Computed properties of Cs2MgSnS4 (I-42m)

Cs2MgSnS4 was built from Cs2MgSnTe4 (I-42m; itself a constructed crystal) by replacing Te by S.

Method
The geometry is from PBEsol (VASP, 450 eV cutoff) under symmetry constraints. Values from the hybrid HSE06 (VASP), the machine-learned potential PET-MAD-S 1.6 and r2SCAN (VASP) follow a separate relaxation.

Computing times, on virtual CPUs of a shared Intel Xeon server
Method | k-points | One run
PBEsol (VASP) | 5×5×5 | 93 s on 1 CPU
r2SCAN (VASP) | 5×5×5 | 2.6 min on 1 CPU
r2SCAN-L (VASP) | 5×5×5 | 2.5 min on 2 CPUs
HSE06 (VASP) | 3×3×3 | 2.2 min on 16 CPUs
PET-MAD-S 1.6 | n/a | under 1 s on 1 CPU
One run is the wall time to compute the 8-atom cell from scratch, at fixed geometry with those k-points, plus any analysis of its bands, orbitals and charges, which differs between methods. Semilocal runs correct the energies, forces and stresses of HSE06 (VASP) for a coarse k-mesh, and a single run's time leaves them out.

The formation energy's elemental references include the S8 molecule. The HSE06 k-mesh is coarse, which can put its gap about 0.05 eV off.

Structure
data_Cs2MgSnS4
_symmetry_space_group_name_H-M 'I-42m'
_symmetry_Int_Tables_number 121
_cell_length_a 8.251
_cell_length_b 8.251
_cell_length_c 6.79
_cell_angle_alpha 90
_cell_angle_beta 90
_cell_angle_gamma 90
loop_
_atom_site_label
_atom_site_fract_x
_atom_site_fract_y
_atom_site_fract_z
Mg1 0 0 0
Sn1 0 0 0.5
S1 0.3462 0.3462 0.2399
Cs1 0 0.5 0

Mg has 4 S at 2.52 Å; Sn has 4 S at 2.42 Å.

Properties
Property | PBEsol | HSE06 | PET-MAD-S 1.6 | r2SCAN
Band gap (eV) | 2.35 | 3.57 | n/a | 2.90
Formation energy (eV/atom) | −1.052 | −1.105 | −1.247 | −1.223
Volume per atom (Å³) | 28.89 | 30.53 | 30.09 | 30.24
Mean static permittivity | 7.7 | n/a | n/a | n/a
Bulk modulus (GPa) | 24 | n/a | 25 | 24
Harmonic-mean electron mass (m_e) | 0.380 | 0.391 | n/a | n/a
Harmonic-mean hole mass (m_e) | 0.76 | 0.90 | n/a | n/a

In PBEsol the gap is direct; the valence edge is mainly S p; the conduction edge is mainly S p, Sn s and S s. r2SCAN-L in the program VASP disagrees on the harmonic-mean electron mass, giving 0.497 m_e.

Stability
At 0 K, PBEsol finds no imaginary vibration at the zone centre.